Relaxed point defects in AsBrTe10Mg12 (P-42m)

Each is one defect in a periodic cell, named by the atoms that it adds and removes. Nearby atoms may have rearranged, and its site needn't be the most stable one. Unless it was free, the lattice is the bulk crystal's, which may come from another functional.

One Mg vacancy (As4Br4Mg47Te40, charge -2), relaxed in r2SCAN+rVV10:
95
Lattice="12.7685 0 0 0 12.7685 0 0 0 19.1631" pbc="T T T"
Br 3.193 3.187 0.016
Br 9.568 3.21 0.005
Br 3.212 9.566 0.005
Br 9.569 9.569 0.005
Mg 1.463 1.463 1.387
Mg 7.853 1.475 1.424
Mg 4.895 4.893 1.398
Mg 11.315 4.927 1.416
Mg 7.834 7.835 1.431
Mg 1.477 7.854 1.423
Mg 4.927 11.315 1.415
Mg 11.316 11.316 1.438
Te 3.187 0.003 3.052
Te 9.576 0.007 3.069
Te 0.005 3.188 3.052
Te 6.377 3.196 3.061
Te 3.196 6.376 3.06
Te 9.58 6.384 3.06
Te 0.006 9.575 3.067
Te 6.384 9.58 3.06
Mg 4.781 1.594 4.691
Mg 11.189 1.595 4.696
Mg 1.595 4.782 4.692
Mg 7.979 4.788 4.691
Mg 4.788 7.977 4.69
Mg 11.181 7.975 4.697
Mg 1.595 11.186 4.696
Mg 7.976 11.18 4.698
Te 0.007 0.006 6.347
Te 6.379 0.003 6.338
Te 3.189 3.188 6.334
Te 9.581 3.193 6.326
Te 0.004 6.379 6.338
Te 6.384 6.383 6.335
Te 3.194 9.58 6.325
Te 9.581 9.579 6.328
Mg 1.602 1.6 8.01
Mg 7.985 1.598 7.979
Mg 4.787 4.786 7.983
Mg 11.19 4.767 7.989
Mg 1.6 7.983 7.98
Mg 7.983 7.982 7.974
Mg 4.769 11.188 7.989
Mg 11.176 11.172 7.985
Te 3.193 0.001 9.612
Te 9.584 0.005 9.595
Te 0.003 3.192 9.612
Te 6.382 3.186 9.594
Te 3.188 6.38 9.595
Te 9.58 6.382 9.587
Te 0.009 9.582 9.596
Te 6.383 9.578 9.587
Mg 7.987 4.774 11.242
Mg 4.776 7.985 11.242
Mg 11.195 7.968 11.238
Mg 7.971 11.19 11.238
Mg 11.252 1.514 11.301
Mg 4.719 1.674 11.303
Mg 1.679 4.714 11.303
Mg 1.517 11.251 11.303
Te 6.367 0.001 12.845
Te 9.596 3.184 12.837
Te 0.005 6.362 12.844
Te 3.189 9.596 12.838
Te 9.583 9.579 12.834
Te 0.107 0.106 12.944
Te 3.088 3.084 12.937
Te 6.372 6.37 12.85
Mg 4.704 4.699 14.397
Mg 11.246 11.244 14.372
Mg 7.985 1.597 14.46
Mg 11.259 4.688 14.536
Mg 1.601 7.983 14.459
Mg 7.984 7.98 14.464
Mg 4.693 11.257 14.538
Te 3.095 0.131 15.992
Te 0.134 3.089 15.99
Te 6.376 3.187 16.087
Te 3.191 6.372 16.087
Te 9.593 6.367 16.073
Te 6.37 9.588 16.074
Te 12.763 9.594 16.072
Te 9.597 12.762 16.075
Mg 4.909 1.331 17.594
Mg 11.428 1.48 17.586
Mg 1.325 4.913 17.587
Mg 1.476 11.43 17.581
Mg 7.819 4.935 17.665
Mg 4.935 7.817 17.667
Mg 11.342 7.832 17.661
Mg 7.831 11.343 17.659
As 12.755 12.755 19.149
As 6.399 0.007 19.158
As 0.007 6.4 19.159
As 6.377 6.376 19.157

One Mg vacancy (As4Br4Mg47Te40, charge -1, atomic moments summing to 0.5 μB), relaxed in r2SCAN+rVV10:
95
Lattice="12.7685 0 0 0 12.7685 0 0 0 19.1631" pbc="T T T"
As 12.764 0.013 0.014
Br 3.2 3.193 0.024
Br 9.558 3.213 0.003
Mg 1.472 1.471 1.437
Mg 7.838 1.464 1.417
Mg 4.918 4.919 1.418
Mg 11.307 4.921 1.428
Mg 1.475 7.834 1.388
Mg 7.832 7.834 1.448
Mg 4.913 11.295 1.431
Mg 11.323 11.305 1.44
Te 9.573 0.001 3.047
Te 3.189 6.385 3.047
Te 0.013 9.552 3.042
Te 6.381 3.191 3.052
Te 12.767 3.199 3.064
Te 9.581 6.381 3.063
Te 6.381 9.577 3.068
Te 3.193 12.76 3.065
Mg 4.791 1.592 4.692
Mg 11.172 1.592 4.688
Mg 1.593 4.798 4.694
Mg 7.975 4.785 4.692
Mg 4.782 7.973 4.693
Mg 11.184 7.975 4.694
Mg 1.594 11.158 4.689
Mg 7.982 11.179 4.692
Te 3.194 3.196 6.321
Te 9.576 3.192 6.328
Te 0.009 6.394 6.348
Te 6.379 6.38 6.337
Te 3.185 9.56 6.34
Te 9.582 9.575 6.324
Te 6.386 12.767 6.337
Te 12.765 12.758 6.322
Mg 1.597 1.593 7.957
Mg 7.982 1.597 7.974
Mg 4.777 4.789 7.979
Mg 11.175 4.787 7.969
Mg 1.602 7.976 8.013
Mg 7.982 7.981 7.964
Mg 4.785 11.167 7.969
Mg 11.179 11.163 7.975
Te 3.196 0.002 9.576
Te 6.383 3.194 9.594
Te 12.766 3.184 9.576
Te 3.176 6.349 9.64
Te 9.577 6.388 9.597
Te 0.014 9.6 9.627
Te 6.38 9.564 9.599
Te 9.578 12.763 9.59
Mg 4.768 1.608 11.24
Mg 11.205 1.561 11.24
Mg 7.975 4.79 11.239
Mg 11.196 7.968 11.243
Mg 7.986 11.165 11.234
Mg 1.614 4.682 11.29
Mg 4.768 7.983 11.251
Mg 1.562 11.27 11.281
Te 9.587 3.193 12.832
Te 6.393 12.767 12.838
Te 0.099 0.169 12.905
Te 3.112 3.019 12.911
Te 0.012 6.35 12.854
Te 6.336 6.344 12.87
Te 3.185 9.617 12.85
Te 9.615 9.597 12.862
Mg 11.257 11.283 14.427
Mg 7.995 1.599 14.459
Mg 4.703 4.669 14.468
Mg 11.257 4.677 14.519
Mg 1.605 7.984 14.457
Mg 7.972 7.978 14.46
Mg 4.7 11.292 14.514
Te 3.105 0.226 15.982
Te 0.123 3.055 16.014
Te 9.589 0.008 16.1
Te 6.406 3.184 16.104
Te 3.182 6.365 16.089
Te 9.603 6.366 16.055
Te 0.02 9.615 16.077
Te 6.348 9.602 16.055
Mg 4.926 1.386 17.646
Mg 1.389 4.869 17.626
Mg 1.454 11.477 17.581
Mg 11.386 1.484 17.65
Mg 7.842 4.954 17.681
Mg 4.934 7.832 17.67
Mg 11.336 7.84 17.654
Mg 7.83 11.316 17.668
As 6.382 6.391 19.149
As 12.761 6.366 19.126
Br 3.2 9.58 19.131
Br 9.578 9.566 19.146
As 6.383 12.747 19.156

One interstitial Br atom (As4Br5Mg48Te40, charge +1), loosely relaxed in r2SCAN+rVV10:
97
Lattice="12.7685 0 0 0 12.7685 0 0 0 19.1631" pbc="T T T"
As 6.421 0.08 0.009
As 0.056 6.352 0.009
Br 0.47 1.306 0.652
Mg 11.164 11.049 1.3
Mg 7.922 1.496 1.442
Mg 4.976 4.931 1.394
Mg 11.335 4.908 1.428
Mg 4.984 11.355 1.417
Mg 1.478 7.812 1.471
Mg 7.851 7.848 1.452
Te 9.81 0.081 2.979
Te 6.456 3.218 3.049
Te 9.629 6.428 3.037
Te 0.087 9.669 3.03
Te 6.467 9.661 3.04
Te 3.28 6.433 3.056
Mg 0.744 0.918 3.189
Te 3.278 12.687 3.19
Te 12.608 3.469 3.458
Mg 11.24 8.022 4.647
Mg 8.111 11.262 4.615
Mg 4.876 1.645 4.703
Mg 7.99 4.878 4.665
Mg 4.884 8.037 4.657
Mg 1.721 4.962 4.818
Mg 1.802 10.991 4.813
Mg 10.939 1.812 4.912
Te 0.076 0.08 6.128
Te 9.639 9.627 6.25
Te 6.495 0.035 6.285
Te 3.296 3.255 6.318
Te 6.432 6.458 6.314
Te 0.044 6.519 6.374
Te 9.424 3.354 6.503
Te 3.33 9.492 6.451
Mg 1.655 1.665 7.878
Mg 8.041 8.052 7.919
Mg 4.899 11.236 7.947
Mg 11.227 11.214 7.859
Mg 4.859 4.867 7.966
Mg 11.224 4.889 7.975
Mg 7.926 1.621 8.057
Mg 1.634 8.008 8.067
Te 3.204 0.038 9.501
Te 9.656 0.024 9.524
Te 0.044 3.214 9.52
Te 6.368 3.254 9.642
Te 3.242 6.398 9.628
Te 9.607 6.463 9.576
Te 6.445 9.613 9.57
Te 0.02 9.677 9.564
Mg 4.732 1.64 11.186
Mg 11.224 1.627 11.168
Mg 1.627 4.782 11.2
Mg 8.02 4.858 11.203
Mg 4.832 8.04 11.212
Mg 11.21 8.04 11.188
Mg 1.636 11.242 11.19
Mg 8.051 11.207 11.168
Te 6.376 0.023 12.721
Te 0.031 0.041 12.83
Te 9.626 3.227 12.779
Te 0.01 6.392 12.786
Te 6.407 6.426 12.831
Te 3.205 9.634 12.821
Te 9.603 9.602 12.814
Te 3.18 3.203 12.864
Mg 7.918 1.674 14.315
Mg 4.789 4.839 14.441
Mg 11.23 4.773 14.438
Mg 1.607 7.99 14.391
Mg 8.018 8.01 14.442
Mg 4.838 11.225 14.415
Mg 11.17 11.217 14.412
Mg 1.604 1.602 14.498
Te 9.427 -0.001 15.918
Te 6.408 3.235 16.031
Te 9.616 6.376 16.035
Te 6.375 9.582 16.049
Te 12.727 9.559 16.041
Te 3.299 0.069 16.099
Te 0.025 3.191 16.138
Te 3.172 6.424 16.06
Mg 11.172 1.41 17.476
Mg 1.784 11.06 17.51
Mg 7.858 4.959 17.635
Mg 5.012 7.766 17.635
Mg 7.749 11.377 17.632
Mg 11.379 7.735 17.657
Mg 4.971 1.597 17.758
Mg 1.566 4.896 17.755
As 12.443 12.131 18.489
Br 9.663 3.14 19.111
Br 3.401 3.385 19.068
As 6.457 6.387 19.148
Br 9.499 9.494 19.079
Br 3.284 9.561 19.152

One interstitial Te atom (As4Br4Mg48Te41, charge -2), relaxed in r2SCAN+rVV10:
97
Lattice="12.7685 0 0 0 12.7685 0 0 0 19.1631" pbc="T T T"
As 0.038 6.34 0.002
As 6.421 6.459 0.017
Br 9.626 9.528 0.045
As 12.695 12.734 0.015
Br 9.608 3.191 0.058
Br 3.189 9.538 0.058
As 6.482 12.666 0.073
Te 3.617 2.768 1.089
Mg 7.869 1.412 1.533
Mg 11.365 4.883 1.479
Mg 1.5 7.779 1.476
Mg 7.876 7.842 1.517
Mg 4.968 11.281 1.534
Mg 11.318 11.276 1.518
Mg 1.394 1.272 1.618
Mg 5.117 4.99 1.621
Te 9.658 6.398 3.104
Te 12.758 9.488 3.102
Te 12.699 3.142 3.17
Te 6.788 3.323 3.213
Te 3.244 6.453 3.171
Te 6.433 9.546 3.162
Te 3.059 12.368 3.212
Te 9.607 12.715 3.159
Mg 4.509 1.876 3.872
Mg 1.572 4.812 4.676
Mg 11.144 1.566 4.795
Mg 4.816 8.007 4.797
Mg 11.162 7.99 4.768
Mg 7.914 11.238 4.798
Mg 8.222 4.856 4.91
Mg 1.527 10.93 4.908
Te 3.234 3.148 6.135
Te 6.223 0.162 6.177
Te 6.432 6.385 6.398
Te 12.765 6.386 6.4
Te 9.554 9.599 6.378
Te 12.765 12.72 6.398
Te 9.663 3.15 6.529
Te 3.233 9.489 6.528
Mg 7.88 1.527 7.924
Mg 1.675 1.619 7.859
Mg 4.764 4.708 7.859
Mg 4.858 11.271 7.923
Mg 7.982 8.007 8.019
Mg 11.144 11.17 8.022
Mg 11.237 4.786 8.092
Mg 1.597 7.915 8.091
Te 9.55 0.011 9.614
Te 3.213 0.05 9.563
Te 0.106 3.149 9.613
Te 6.33 3.169 9.563
Te 3.233 6.277 9.613
Te 9.554 6.384 9.64
Te 6.373 9.6 9.612
Te 12.765 9.596 9.641
Mg 11.245 1.558 11.232
Mg 7.858 4.803 11.208
Mg 4.824 7.907 11.23
Mg 11.163 7.986 11.236
Mg 7.975 11.175 11.243
Mg 1.579 11.292 11.209
Mg 4.767 1.613 11.26
Mg 1.652 4.73 11.304
Te 9.519 3.17 12.703
Te 3.211 9.63 12.704
Te 12.764 6.383 12.829
Te 6.379 0 12.854
Te 3.215 3.161 12.946
Te 9.571 9.575 12.853
Te 0.097 0.09 12.958
Te 6.288 6.284 12.955
Mg 10.988 4.835 14.342
Mg 1.545 8.159 14.342
Mg 7.943 7.949 14.446
Mg 11.196 11.203 14.448
Mg 8.047 1.575 14.453
Mg 4.806 11.1 14.454
Mg 4.67 4.658 14.848
Mg 1.722 1.708 14.853
Te 12.406 3.223 16.004
Te 3.156 6.74 16.004
Te 9.566 6.434 16.098
Te 6.437 9.569 16.091
Te 12.716 9.584 16.099
Te 9.575 12.712 16.091
Te 6.6 3.099 16.196
Te 3.283 12.546 16.197
Br 3.096 3.279 16.83
Mg 1.311 5.066 17.384
Mg 11.237 1.439 17.747
Mg 11.34 7.81 17.739
Mg 4.94 7.909 17.747
Mg 7.894 11.252 17.743
Mg 7.868 4.963 17.752
Mg 1.419 11.281 17.754
Mg 4.889 1.492 17.985

One interstitial Te atom (As4Br4Mg48Te41, charge -1, atomic moments summing to 0.6 μB), relaxed in r2SCAN+rVV10:
97
Lattice="12.7685 0 0 0 12.7685 0 0 0 19.1631" pbc="T T T"
As 6.4 6.41 0.031
As 6.513 12.637 0.017
As 12.74 12.75 0.031
Br 9.577 3.183 0.069
Br 9.63 9.52 0.053
Br 3.199 9.573 0.069
Te 3.656 2.725 0.766
Mg 7.843 1.395 1.505
Mg 11.347 4.894 1.452
Mg 1.487 7.804 1.451
Mg 7.86 7.826 1.501
Mg 4.987 11.307 1.505
Mg 11.324 11.29 1.502
Mg 1.403 1.327 1.621
Mg 5.054 4.979 1.621
Te 12.715 3.167 3.149
Te 3.213 6.435 3.149
Te 9.617 6.359 3.094
Te 0.022 9.533 3.094
Te 6.414 9.549 3.136
Te 9.602 12.737 3.136
Te 6.55 3.171 3.228
Te 3.212 12.601 3.228
Mg 4.815 1.567 4.707
Mg 1.589 4.793 4.692
Mg 11.192 7.958 4.723
Mg 11.153 1.577 4.778
Mg 8.097 4.796 4.82
Mg 4.805 7.997 4.777
Mg 1.586 11.054 4.82
Mg 7.984 11.166 4.751
Te 3.195 3.184 6.296
Te 0.007 6.375 6.381
Te 6.403 6.371 6.376
Te 9.594 9.556 6.351
Te 0.011 12.747 6.376
Te 6.392 12.758 6.388
Te 9.618 3.168 6.461
Te 3.214 9.531 6.46
Mg 1.615 1.616 7.952
Mg 7.97 1.579 8.033
Mg 4.764 4.766 7.951
Mg 11.208 4.792 8.045
Mg 1.59 7.941 8.045
Mg 7.987 7.985 7.981
Mg 4.802 11.179 8.033
Mg 11.164 11.163 7.981
Te 3.208 0.057 9.602
Te 0.053 3.189 9.633
Te 6.324 3.175 9.601
Te 3.193 6.327 9.633
Te 9.556 6.385 9.616
Te 6.396 9.55 9.63
Te 12.765 9.594 9.615
Te 9.601 12.755 9.63
Mg 11.234 1.573 11.247
Mg 7.875 4.82 11.203
Mg 4.808 7.916 11.246
Mg 11.154 7.997 11.217
Mg 7.981 11.169 11.238
Mg 1.56 11.275 11.203
Mg 4.762 1.621 11.31
Mg 1.619 4.762 11.316
Te 9.514 3.182 12.706
Te 3.199 9.637 12.705
Te 12.74 6.409 12.842
Te 0.075 0.075 12.939
Te 6.307 6.307 12.938
Te 9.573 9.577 12.859
Te 6.394 12.757 12.858
Te 3.189 3.193 12.972
Mg 10.968 4.856 14.34
Mg 1.526 8.182 14.34
Mg 8.066 1.571 14.438
Mg 4.812 11.084 14.438
Mg 7.947 7.961 14.452
Mg 11.189 11.203 14.452
Mg 1.642 1.683 14.77
Mg 4.699 4.74 14.769
Te 12.395 3.229 15.984
Te 3.153 6.755 15.982
Te 6.577 3.127 16.12
Te 9.548 6.436 16.117
Te 6.417 9.554 16.103
Te 12.714 9.602 16.116
Te 3.254 12.571 16.12
Te 9.596 12.733 16.101
Br 3.049 3.331 16.93
Mg 1.254 5.128 17.311
Mg 7.849 4.942 17.741
Mg 11.323 7.827 17.74
Mg 7.932 11.218 17.706
Mg 1.439 11.3 17.741
Mg 5.003 1.378 17.767
Mg 11.266 1.448 17.761
Mg 4.933 7.883 17.76
As 0.029 6.353 19.155

One interstitial As atom (As5Br4Mg48Te40, charge +1), loosely relaxed in r2SCAN+rVV10:
97
Lattice="12.7685 0 0 0 12.7685 0 0 0 19.1631" pbc="T T T"
Br 3.631 3.199 0.024
As 6.385 6.523 0.009
Br 9.65 9.609 0.007
As 6.391 12.662 0.009
Mg 1.762 1.5 1.444
Mg 11.129 4.79 1.367
Mg 7.67 1.417 1.527
Mg 5.079 5.012 1.519
Mg 1.413 7.737 1.46
Mg 7.892 7.894 1.469
Mg 4.938 11.221 1.456
Mg 11.271 11.464 1.461
Te 12.758 9.626 2.934
Te 0.035 3.142 3.027
Te 9.595 6.36 3.045
Te 9.526 0.048 3.081
Te 3.221 6.401 3.056
Te 6.413 9.564 3.112
Te 3.263 12.716 3.099
Te 6.377 3.215 3.171
Mg 11.19 8.015 4.628
Mg 11.163 1.569 4.711
Mg 1.628 4.822 4.672
Mg 8.014 4.809 4.748
Mg 4.801 7.979 4.728
Mg 1.584 11.139 4.675
Mg 7.98 11.175 4.737
Mg 4.787 1.6 4.765
Te 3.16 3.204 6.331
Te 9.624 3.203 6.338
Te 0.006 6.412 6.268
Te 3.187 9.581 6.322
Te 9.608 9.568 6.311
Te 0.014 12.751 6.308
Te 6.401 0.009 6.367
Te 6.393 6.388 6.358
Mg 11.21 4.82 7.949
Mg 1.598 7.977 7.946
Mg 1.586 1.588 7.96
Mg 8.012 1.611 7.973
Mg 4.784 4.788 7.965
Mg 8.004 7.99 7.963
Mg 4.789 11.172 7.964
Mg 11.185 11.166 7.956
Te 3.187 0 9.583
Te 9.604 0.002 9.587
Te 0.009 3.203 9.583
Te 6.391 3.198 9.585
Te 3.189 6.389 9.585
Te 9.603 6.392 9.585
Te 0.009 9.572 9.585
Te 6.392 9.579 9.583
Mg 4.772 1.614 11.198
Mg 11.209 1.588 11.212
Mg 1.582 4.814 11.219
Mg 8.009 4.786 11.201
Mg 4.792 7.988 11.206
Mg 11.191 7.982 11.225
Mg 1.606 11.165 11.216
Mg 7.999 11.175 11.201
Te 6.383 0.009 12.799
Te 3.163 3.201 12.841
Te 9.631 3.202 12.842
Te 6.404 6.388 12.814
Te 9.604 9.592 12.849
Te 0.011 6.405 12.899
Te 3.187 9.566 12.859
Te 0.017 12.758 12.87
Mg 7.987 1.603 14.402
Mg 4.784 4.807 14.42
Mg 7.983 7.996 14.44
Mg 4.803 11.184 14.434
Mg 1.629 1.569 14.477
Mg 11.136 4.845 14.498
Mg 1.601 8.008 14.531
Mg 11.205 11.152 14.499
Te 6.405 3.213 16.013
Te 3.264 0.05 16.101
Te 12.751 3.166 16.148
Te 3.207 6.366 16.115
Te 9.55 6.411 16.123
Te 6.372 9.576 16.059
Te 9.519 12.73 16.067
Te 0.023 9.611 16.219
Mg 5.103 1.429 17.672
Mg 7.693 5.021 17.658
Mg 11.372 7.737 17.714
Mg 4.899 7.9 17.699
Mg 7.845 11.237 17.711
Mg 1.504 11.448 17.69
Mg 10.935 1.557 17.752
Mg 1.708 4.795 17.817
As 12.76 0.227 19.135
As 0.007 2.969 19.107
Br 9.145 3.195 19.16
As 0.017 6.187 19.158
Br 3.129 9.612 19.156

One interstitial As atom (As5Br4Mg48Te40, charge +3), relaxed in r2SCAN+rVV10:
97
Lattice="12.7685 0 0 0 12.7685 0 0 0 19.1631" pbc="T T T"
As 6.383 6.384 0.002
As 6.389 -0.001 0.077
Br 9.545 3.227 0.054
As 0.001 6.384 0.077
Br 3.221 9.55 0.06
As 12.762 0.007 0.165
Mg 1.763 1.766 1.085
Mg 11.001 11.001 1.066
Mg 7.832 1.535 1.432
Mg 11.239 4.94 1.437
Mg 1.528 7.835 1.436
Mg 4.937 11.246 1.44
Mg 4.982 4.985 1.513
Mg 7.781 7.785 1.513
As 12.753 0.001 2.688
Te 3.048 0.039 2.944
Te 0.032 3.05 2.944
Te 12.726 9.724 2.939
Te 9.722 12.732 2.938
Te 6.378 3.179 3.1
Te 3.176 6.381 3.101
Te 9.589 6.392 3.101
Te 6.389 9.592 3.101
Mg 4.751 1.628 4.73
Mg 1.627 4.753 4.732
Mg 7.951 4.817 4.739
Mg 4.817 7.951 4.74
Mg 11.137 8.019 4.732
Mg 8.016 11.138 4.733
Mg 11.116 1.652 4.846
Mg 1.656 11.114 4.834
Te 6.384 0 6.254
Te 12.766 6.387 6.254
Te 0.002 12.762 6.32
Te 3.18 3.181 6.352
Te 9.536 3.232 6.366
Te 6.384 6.384 6.377
Te 3.23 9.537 6.363
Te 9.586 9.587 6.355
Mg 1.603 1.602 8.011
Mg 7.938 1.584 7.982
Mg 4.786 4.786 8.007
Mg 11.185 4.83 7.981
Mg 1.583 7.939 7.98
Mg 7.98 7.981 8.009
Mg 4.829 11.184 7.98
Mg 11.165 11.164 8.014
Te 9.564 0.004 9.581
Te 6.373 3.178 9.608
Te 12.765 3.203 9.58
Te 3.178 6.374 9.607
Te 9.589 6.393 9.607
Te 0.003 9.562 9.581
Te 6.393 9.589 9.607
Te 3.204 12.765 9.58
Mg 4.785 1.583 11.249
Mg 11.183 1.585 11.199
Mg 1.583 4.786 11.248
Mg 7.99 4.777 11.22
Mg 4.777 7.99 11.221
Mg 11.184 7.981 11.248
Mg 1.587 11.181 11.198
Mg 7.981 11.184 11.248
Te 9.601 3.167 12.835
Te 6.384 6.384 12.826
Te 3.167 9.601 12.836
Te 0.002 -0.001 12.856
Te 3.153 3.154 12.872
Te 0 6.384 12.9
Te 9.615 9.614 12.872
Te 6.382 12.767 12.899
Mg 4.775 4.776 14.417
Mg 7.991 7.992 14.416
Mg 1.575 1.572 14.506
Mg 8.043 1.576 14.467
Mg 11.191 4.723 14.467
Mg 1.577 8.045 14.47
Mg 4.722 11.191 14.469
Mg 11.197 11.194 14.505
Te 6.413 3.189 16.045
Te 3.191 6.414 16.046
Te 9.577 6.353 16.044
Te 6.351 9.576 16.045
Te 3.149 -0.001 16.222
Te 0.002 3.149 16.219
Te 0 9.62 16.223
Te 9.62 12.767 16.218
Mg 5.061 1.421 17.636
Mg 7.771 4.995 17.613
Mg 1.424 5.059 17.635
Mg 11.346 7.706 17.632
Mg 4.991 7.776 17.618
Mg 7.708 11.344 17.631
Mg 11.174 1.595 17.825
Mg 1.588 11.182 17.833
Br 3.331 3.331 19.017
Br 9.432 9.433 19.01

One interstitial As atom (As5Br4Mg48Te40, charge -1), relaxed in r2SCAN+rVV10:
97
Lattice="12.7685 0 0 0 12.7685 0 0 0 19.1631" pbc="T T T"
Br 9.551 3.186 0.001
As 6.64 6.635 0.038
Br 3.185 9.559 0.002
Mg 7.786 1.473 1.408
Mg 1.453 7.81 1.397
Mg 11.36 11.381 1.408
Mg 11.349 4.94 1.456
Mg 8.069 8.057 1.496
Mg 4.942 11.344 1.457
Mg 1.459 1.45 1.616
Mg 5.36 5.372 1.847
Te 9.576 0.035 3.028
Te 0.018 9.595 3.023
Te 9.625 6.396 3.11
Te 6.407 9.62 3.104
Te 6.494 3.216 3.179
Te 12.715 3.213 3.161
Te 3.199 6.508 3.158
Te 3.218 12.711 3.167
Mg 4.808 1.61 4.706
Mg 11.128 1.6 4.732
Mg 1.606 4.815 4.693
Mg 11.223 8.008 4.688
Mg 1.592 11.131 4.733
Mg 8.002 11.227 4.692
Mg 8.079 4.801 4.787
Mg 4.795 8.081 4.772
Te 3.177 3.189 6.315
Te 0.018 6.406 6.347
Te 6.394 6.404 6.332
Te 9.587 9.591 6.3
Te 12.757 12.762 6.33
Te 6.401 0.016 6.355
Te 9.608 3.189 6.433
Te 3.184 9.604 6.425
Mg 1.592 1.591 7.948
Mg 4.78 4.783 7.918
Mg 8.001 7.999 7.939
Mg 11.17 11.165 7.944
Mg 7.969 1.597 8.005
Mg 11.219 4.813 7.997
Mg 1.6 7.965 8.003
Mg 4.81 11.207 7.997
Te 3.178 0.008 9.598
Te 0.014 3.178 9.601
Te 6.324 3.18 9.574
Te 3.182 6.326 9.58
Te 9.566 6.388 9.582
Te 6.389 9.559 9.583
Te 12.748 9.571 9.579
Te 9.575 12.742 9.578
Mg 11.167 1.571 11.199
Mg 7.918 4.795 11.167
Mg 4.796 7.917 11.176
Mg 11.16 7.981 11.214
Mg 7.991 11.147 11.211
Mg 1.577 11.158 11.205
Mg 4.757 1.595 11.254
Mg 1.605 4.751 11.259
Te 9.478 3.144 12.734
Te 3.143 9.471 12.749
Te 6.353 6.348 12.847
Te 12.74 6.372 12.813
Te 9.549 9.54 12.848
Te 6.377 12.729 12.805
Te 12.734 12.731 12.815
Te 3.173 3.165 12.899
Mg 11.019 4.796 14.331
Mg 4.788 11.031 14.336
Mg 1.543 1.549 14.503
Mg 7.951 1.572 14.462
Mg 4.773 4.763 14.546
Mg 1.582 7.935 14.483
Mg 7.942 7.951 14.482
Mg 11.152 11.142 14.466
Te 12.549 3.172 15.895
Te 3.169 12.566 15.9
Te 6.358 3.102 16.105
Te 3.117 6.343 16.124
Te 9.517 6.337 16.076
Te 6.329 9.527 16.08
Te 12.732 9.536 16.086
Te 9.542 12.725 16.08
Mg 4.635 1.4 17.709
Mg 11.296 1.451 17.656
Mg 1.364 4.654 17.699
Mg 7.763 4.9 17.728
Mg 4.905 7.771 17.739
Mg 11.306 7.755 17.671
Mg 1.44 11.313 17.652
Mg 7.728 11.341 17.661
As 2.461 2.486 18.695
As 6.312 0.043 19.115
As 0.051 0.064 19.118
Br 4.264 4.204 19.074
As 0.02 6.333 19.109
Br 9.661 9.669 19.141

One interstitial As atom (As5Br4Mg48Te40, charge -3), relaxed in r2SCAN+rVV10:
97
Lattice="12.7685 0 0 0 12.7685 0 0 0 19.1631" pbc="T T T"
As 6.382 -0.001 0.113
Br 9.567 3.189 0.054
As 0.013 6.368 0.127
Br 3.192 9.582 0.054
Br 9.578 9.571 0.051
As 3.179 3.204 1.098
Mg 1.365 1.371 1.456
Mg 7.885 1.435 1.539
Mg 5.011 5.019 1.458
Mg 7.857 7.865 1.549
Mg 4.946 11.264 1.538
Mg 11.286 11.294 1.55
Mg 11.256 4.956 1.553
Mg 1.426 7.894 1.551
Te 12.458 3.023 3.089
Te 6.676 3.355 3.086
Te 3.358 6.695 3.089
Te 3.027 12.474 3.085
Te 9.583 6.443 3.199
Te 6.436 9.598 3.193
Te 12.706 9.566 3.199
Te 9.553 12.715 3.194
Mg 4.279 2.103 3.47
Mg 2.063 4.319 3.487
Mg 11.04 1.556 4.893
Mg 8.089 4.83 4.889
Mg 11.229 7.92 4.88
Mg 4.828 8.111 4.892
Mg 1.551 11.061 4.886
Mg 7.911 11.24 4.881
Te 3.185 3.197 5.928
Te 0.136 6.246 6.249
Te 6.241 0.141 6.262
Te 6.405 6.416 6.436
Te 9.572 9.577 6.423
Te 12.736 12.745 6.436
Te 9.568 3.194 6.563
Te 3.187 9.582 6.56
Mg 1.697 1.699 7.763
Mg 4.682 4.685 7.764
Mg 7.851 1.523 7.993
Mg 11.295 4.863 7.982
Mg 1.52 7.855 7.981
Mg 4.859 11.299 7.991
Mg 7.998 7.998 8.07
Mg 11.152 11.151 8.069
Te 3.164 0.102 9.573
Te 0.098 3.171 9.565
Te 6.279 3.218 9.575
Te 3.208 6.282 9.566
Te 9.561 0.02 9.653
Te 9.591 6.363 9.653
Te 0.02 9.558 9.652
Te 6.359 9.587 9.654
Mg 11.272 1.59 11.229
Mg 7.887 4.791 11.233
Mg 4.791 7.876 11.229
Mg 1.592 11.264 11.232
Mg 4.722 1.659 11.28
Mg 1.654 4.725 11.278
Mg 11.196 7.955 11.269
Mg 7.963 11.185 11.264
Te 9.582 3.191 12.768
Te 3.191 9.569 12.766
Te 9.577 9.569 12.847
Te 6.355 0.025 12.85
Te 0.031 6.349 12.865
Te 0.093 0.091 12.968
Te 3.188 3.193 12.993
Te 6.289 6.286 12.969
Mg 8.039 1.596 14.453
Mg 11.123 4.774 14.473
Mg 1.608 8.026 14.471
Mg 7.961 7.952 14.459
Mg 4.785 11.111 14.453
Mg 11.196 11.186 14.457
Mg 1.673 1.686 14.894
Mg 4.693 4.705 14.894
Te 9.603 6.439 16.087
Te 12.71 9.544 16.086
Te 6.445 9.601 16.079
Te 9.549 12.702 16.079
Te 6.627 3.109 16.221
Te 3.104 6.616 16.248
Te 3.272 12.521 16.22
Te 12.531 3.277 16.251
Br 3.196 3.186 16.815
Mg 11.229 1.405 17.731
Mg 7.918 4.967 17.74
Mg 4.973 7.919 17.729
Mg 1.412 11.23 17.738
Mg 11.37 7.779 17.754
Mg 7.799 11.349 17.754
Mg 4.756 1.626 18.147
Mg 1.687 4.692 18.293
As 6.48 6.481 19.146
As 12.67 12.67 19.147
